Relaxed structures: P-3m1 MgBr2(0001) on R3m ZrCl2(0001)

3 cells of MgBr2(0001) on 4 of ZrCl2(0001), with [01-10] along [1-210]; the film is strained by +2.3% and +2.3% in the plane and −1.4% along its normal. The learned potential PET-MAD placed the film on the substrate, for up to three pairs of terminations. DFT then relaxed up to 6 Å on each side of the interface, with the rest of the substrate held and the rest of the film rigid, and the same atoms of each slab alone.

The interface (18 Br, 32 Cl, 9 Mg and 16 Zr atoms), relaxed in r2SCAN+rVV10:
75
Lattice="6.7778 0 0 -3.3889 5.8697 0 0 0 56" pbc="T T F"
Cl 1.695 0.977 7.266
Cl 5.084 0.977 7.266
Cl 0 3.912 7.266
Cl 3.389 3.912 7.266
Zr -0.001 0 8.984
Zr 3.388 0 8.984
Zr -1.695 2.935 8.984
Zr 1.694 2.935 8.984
Cl 1.695 0.978 10.697
Cl 5.083 0.978 10.697
Cl 0 3.913 10.697
Cl 3.389 3.913 10.697
Cl 0 0 13.721
Cl 3.389 0 13.721
Cl -1.694 2.935 13.721
Cl 1.694 2.935 13.721
Zr 0 1.957 15.434
Zr 3.389 1.957 15.434
Zr -1.694 4.891 15.434
Zr 1.694 4.891 15.434
Cl 0 0 17.149
Cl 3.389 0 17.149
Cl -1.694 2.935 17.149
Cl 1.694 2.935 17.149
Cl 0 1.957 20.195
Cl 3.389 1.957 20.195
Cl -1.694 4.891 20.195
Cl 1.694 4.891 20.195
Zr 1.694 0.978 21.909
Zr 5.083 0.978 21.909
Zr 0 3.913 21.909
Zr 3.389 3.913 21.909
Cl 0 1.957 23.623
Cl 3.389 1.957 23.623
Cl -1.694 4.891 23.623
Cl 1.694 4.891 23.623
Cl 1.687 0.983 26.652
Cl 5.078 0.984 26.653
Cl -0.005 3.92 26.652
Cl 3.384 3.918 26.653
Zr 3.383 0.008 28.365
Zr 6.769 0.004 28.365
Zr -1.698 2.94 28.366
Zr 1.689 2.941 28.363
Cl 1.68 0.983 30.071
Cl 5.077 0.985 30.088
Cl 0 3.925 30.075
Cl 3.388 3.912 30.079
Br 2.644 1.121 33.474
Br -0.764 3.069 33.47
Br 2.63 5.037 33.464
Mg 0.371 1.118 34.936
Mg 3.763 3.075 34.941
Mg 0.376 5.034 34.937
Br 4.895 1.117 36.412
Br 1.502 3.077 36.404
Br -1.885 5.032 36.403
Br 2.636 1.121 39.638
Br -0.753 3.077 39.638
Br 2.636 5.034 39.638
Mg 0.378 1.121 41.104
Mg 3.767 3.077 41.104
Mg 0.378 5.034 41.104
Br 4.896 1.12 42.57
Br 1.507 3.077 42.57
Br -1.882 5.033 42.57
Br 2.633 1.116 45.817
Br -0.756 3.072 45.817
Br 2.633 5.029 45.817
Mg 0.372 1.116 47.282
Mg 3.761 3.072 47.282
Mg 0.372 5.029 47.282
Br 4.893 1.116 48.757
Br 1.504 3.073 48.757
Br -1.885 5.029 48.757

The strained slab of P-3m1 MgBr2(0001) alone (18 Br and 9 Mg atoms), relaxed in r2SCAN+rVV10:
27
Lattice="6.7778 0 0 -3.3889 5.8697 0 0 0 28.8" pbc="T T F"
Br 2.637 1.119 6.753
Br -0.756 3.078 6.755
Br 2.635 5.033 6.753
Mg 0.375 1.124 8.224
Mg 3.762 3.08 8.228
Mg 0.374 5.035 8.228
Br 4.896 1.119 9.691
Br 1.504 3.076 9.691
Br -1.884 5.036 9.69
Br 2.636 1.121 12.928
Br -0.753 3.077 12.928
Br 2.636 5.034 12.928
Mg 0.378 1.121 14.394
Mg 3.767 3.077 14.394
Mg 0.378 5.034 14.394
Br 4.896 1.12 15.86
Br 1.507 3.077 15.86
Br -1.882 5.033 15.86
Br 2.633 1.116 19.108
Br -0.756 3.072 19.108
Br 2.633 5.029 19.108
Mg 0.372 1.116 20.572
Mg 3.761 3.072 20.572
Mg 0.372 5.029 20.572
Br 4.893 1.116 22.048
Br 1.505 3.073 22.048
Br -1.884 5.029 22.048
